Relaxed structures from a DFT study of these cases:
- solid Ta(NtBu)(NMe2)3; molecular crystal, 2 formula units per primitive cell, hypothetical packing copied from the Nb analogue, an ordered model of a disordered crystal
- gaseous Ta(NtBu)(NMe2)3; 2 formula units per primitive cell, hypothetical packing copied from the Nb analogue, an ordered model of a disordered crystal

They can include metastable forms, forms that only their symmetry keeps from distorting, and reference structures, such as a clean host or a free molecule. Many lattices were held, and may come from another functional.

The crystal (TaC10H27N4), relaxed in rev-vdW-DF2 with the lattice free:
{"group": "R-3", "cell": {"a": 11.181, "c": 21.143}, "sites": [["C", "6c", 0, 0, 0.327], ["C", "18f", 0.0328, 0.4126, 0.8442], ["C", "18f", 0.0378, 0.8216, 0.9209], ["C", "18f", 0.0699, 0.1493, 0.3515], ["H", "18f", 0.0082, 0.5434, 0.5878], ["H", "18f", 0.0105, 0.3042, 0.8462], ["H", "18f", 0.0153, 0.2017, 0.3338], ["H", "18f", 0.0298, 0.8221, 0.3351], ["H", "18f", 0.0399, 0.451, 0.8926], ["H", "18f", 0.0481, 0.2591, 0.0506], ["H", "18f", 0.0566, 0.5884, 0.1794], ["H", "18f", 0.0691, 0.1515, 0.4036], ["H", "18f", 0.0757, 0.9215, 0.9454], ["N", "6c", 0, 0, 0.2589], ["N", "18f", 0.0063, 0.1731, 0.1433], ["Ta", "6c", 0, 0, 0.174]]}

A free molecule (10 C, 27 H, 4 N and 1 Ta atoms), relaxed in rev-vdW-DF2:
42
pbc="F F F"
H -2.167 -2.427 1.148
H -1.57 -3.87 0.281
H -2.866 -2.861 -0.429
H -0.232 -3.534 -1.817
H 0.128 -1.86 -2.334
H -1.532 -2.51 -2.488
H -1.604 -0.751 2.961
H -3.248 -0.133 2.637
H -2.024 0.918 3.412
H -3.538 1.61 0.854
H -2.097 2.127 -0.071
H -2.295 2.625 1.636
H 0.07 -2.544 2.33
H 1.059 -1.809 3.623
H 1.832 -2.786 2.338
H 2.586 0.092 3.024
H 2.583 0.683 1.336
H 3.321 -0.899 1.733
H 2.352 2.625 -0.395
H 2.895 2.754 -2.093
H 3.099 1.217 -1.203
H 1.836 -0.012 -3.035
H 1.608 1.518 -3.932
H 0.193 0.515 -3.497
H -0.869 2.517 -2.344
H 0.544 3.53 -2.755
H 0.016 3.379 -1.054
N 0.477 0.738 -0.83
N -0.92 -2.005 -0.517
N -1.735 0.599 1.329
N 1.196 -0.849 1.727
C -1.921 -2.825 0.15
C -0.623 -2.496 -1.851
C -2.172 0.138 2.638
C -2.447 1.796 0.915
C 1.031 -2.045 2.539
C 2.48 -0.211 1.963
C 2.435 2.083 -1.35
C 1.179 0.864 -3.155
C 0.128 2.838 -2.006
C 1.045 1.616 -1.818
Ta -0.231 -0.356 0.401

A free molecule (10 C, 27 H, 4 N and 1 Ta atoms), relaxed in rev-vdW-DF2:
42
pbc="F F F"
H 1.581 -2.243 -1.179
H 0.849 -3.816 -0.745
H 2.191 -3.16 0.232
H -0.593 -3.931 1.31
H -0.788 -2.455 2.295
H 0.78 -3.294 2.264
H -2.725 -1.99 0.726
H -3.462 -1.95 -0.892
H -4.076 -0.87 0.395
H -3.031 -0.015 -2.378
H -2.008 1.323 -1.771
H -3.659 1.089 -1.123
H 0.055 2.514 2.918
H 1.38 1.723 2.011
H 0.982 1.185 3.67
H -2.214 -0.383 2.62
H -2.048 1.257 3.288
H -1.147 -0.102 4.025
H 1.683 3.097 -0.273
H 3.06 2.999 -1.41
H 2.99 1.913 0.009
H 3.307 0.942 -2.919
H 2.076 -0.352 -2.858
H 3.203 -0.129 -1.491
H 0.219 1.336 -3.266
H 1.439 2.64 -3.362
H 0.074 2.773 -2.215
N 0.738 0.622 -0.727
N 0.323 -2.185 0.506
N -2.203 -0.295 -0.441
N -0.378 0.577 2.158
C 1.281 -2.879 -0.338
C -0.088 -3 1.639
C -3.156 -1.317 -0.034
C -2.747 0.567 -1.476
C 0.555 1.545 2.711
C -1.491 0.325 3.061
C 2.386 2.41 -0.767
C 2.614 0.397 -2.257
C 0.787 2.073 -2.678
C 1.616 1.363 -1.593
Ta -0.357 -0.301 0.352
